Relaxed structures from a DFT study of a free-standing (001) film of 6 cation layers cut from θ (C2/m) Al2O3; indexed on a 11.8 × 2.9 × 5.6 Å cell, at +2% biaxial strain, bare

They can include metastable forms, forms that only their symmetry keeps from distorting, and reference structures, such as a clean host or a free molecule. Many lattices were held, and may come from another functional. Learned potentials proposed many of the starting structures, and made any amorphous part.

A bulk crystal (Al2O3), relaxed in r2SCAN+rVV10 with the lattice of the film's plane held:
{"group": "C2/m", "cell": {"a": 12.007, "b": 2.962, "c": 5.564, "beta": 104.28}, "sites": [["Al", "4i", 0.0875, 0, 0.792], ["Al", "4i", 0.1581, 0.5, 0.316], ["O", "4i", 0.0041, 0.5, 0.7406], ["O", "4i", 0.1579, 0, 0.1081], ["O", "4i", 0.1744, 0, 0.5697]]}

A film (12 Al and 18 O atoms), relaxed in r2SCAN+rVV10:
30
Lattice="2.9618 0 0 1.4809 6.0034 0 0 0 30.5" pbc="T T F"
O 1.494 0.902 7.013
Al 2.975 0.753 7.77
O 1.494 4.842 8.256
Al 2.975 3.991 8.751
O 2.974 2.189 9.022
O 2.977 4.102 10.517
Al 2.977 2.299 10.867
O 2.977 0.426 11.025
Al 2.977 5.553 11.439
O 1.496 2.411 11.926
O 2.977 5.167 13.159
Al 1.496 2.158 13.666
O 2.977 1.255 13.972
Al 1.496 5.395 14.271
O 1.496 3.533 14.836
O 2.976 5.529 15.664
Al 2.976 3.668 16.229
O 2.977 1.804 16.528
Al 1.496 0.901 16.834
O 1.495 3.895 17.341
O 1.496 0.649 18.574
Al 1.495 3.51 19.061
O 2.976 2.633 19.475
Al 2.977 0.76 19.633
O 1.496 4.961 19.983
O 2.98 0.87 21.478
Al 1.498 5.071 21.749
O 2.979 4.22 22.244
Al 2.979 2.306 22.73
O 1.498 2.157 23.487

A film (12 Al and 18 O atoms), relaxed in r2SCAN+rVV10:
30
Lattice="2.9618 0 0 1.4809 6.0034 0 0 0 29.3" pbc="T T F"
O 1.481 3.237 6.979
O 2.962 0.44 7.363
Al 1.482 1.567 7.509
Al 1.481 4.625 8.01
O 2.962 4.606 9.126
O 1.481 1.948 9.218
Al 2.962 2.097 10.31
O 2.962 0.316 10.663
Al 2.962 5.427 10.782
O 1.481 2.704 11.421
O 2.962 5.038 12.51
Al 1.481 2.212 13.11
O 2.962 1.256 13.335
Al 1.481 5.37 13.622
O 1.482 3.537 14.319
O 2.963 5.555 14.981
Al 2.963 3.721 15.678
O 2.963 1.832 15.966
Al 1.482 0.876 16.19
O 1.482 4.054 16.79
O 1.482 0.383 17.879
Al 1.482 3.664 18.518
O 2.963 2.771 18.637
Al 2.963 0.99 18.99
O 1.482 1.14 20.082
O 1.482 4.485 20.174
Al 2.963 4.465 21.29
Al 1.482 1.52 21.791
O 2.963 2.647 21.937
O 2.963 5.853 22.321

A film (12 Al and 18 O atoms), relaxed in r2SCAN+rVV10:
30
Lattice="2.9618 0 0 1.4809 6.0034 0 0 0 29.3" pbc="T T F"
O 1.507 3.239 6.999
O 2.988 0.44 7.381
Al 1.507 1.568 7.525
Al 1.507 4.626 8.033
O 1.507 1.948 9.233
O 2.988 4.606 9.15
Al 2.988 2.102 10.323
O 2.988 0.32 10.681
Al 2.988 5.431 10.809
O 1.507 2.715 11.432
O 2.988 5.058 12.542
Al 1.507 2.216 13.118
O 2.988 1.259 13.345
Al 1.507 5.378 13.652
O 1.508 3.55 14.314
O 2.99 5.553 15.049
Al 2.99 3.702 15.68
O 2.99 1.833 15.929
Al 1.509 0.927 16.214
O 1.509 3.917 16.804
O 1.51 0.64 17.939
Al 1.51 3.564 18.537
Al 2.991 0.627 19.001
O 2.991 2.669 18.98
O 1.511 4.947 19.508
O 2.99 0.941 20.725
Al 2.991 2.576 21.113
O 1.511 3.285 21.474
Al 1.51 5.256 21.518
O 2.991 5.31 22.301

A film (12 Al and 18 O atoms), relaxed in r2SCAN+rVV10:
30
Lattice="2.9618 0 0 1.4809 6.0034 0 0 0 29.3" pbc="T T F"
O 1.509 3.788 7.02
Al 2.99 3.842 7.801
O 2.989 5.812 7.848
Al 2.988 0.517 8.21
O 3.003 2.153 8.594
O 2.966 4.151 9.817
O 2.971 0.424 10.342
Al 2.972 2.466 10.317
Al 2.971 5.534 10.791
O 1.491 2.452 11.375
O 2.969 5.188 12.528
Al 1.488 2.161 13.098
O 2.969 1.254 13.382
Al 1.487 5.394 13.649
O 1.484 3.55 14.247
O 2.961 5.537 15.053
Al 2.958 3.693 15.651
O 2.957 1.83 15.918
Al 1.476 0.922 16.202
O 1.476 3.899 16.772
O 1.473 0.633 17.925
Al 1.474 3.555 18.51
Al 2.954 0.619 18.983
O 2.955 2.661 18.959
O 1.479 4.937 19.483
O 2.923 0.932 20.706
Al 2.937 2.568 21.09
O 1.456 3.276 21.452
Al 1.455 5.246 21.499
O 2.935 5.3 22.28
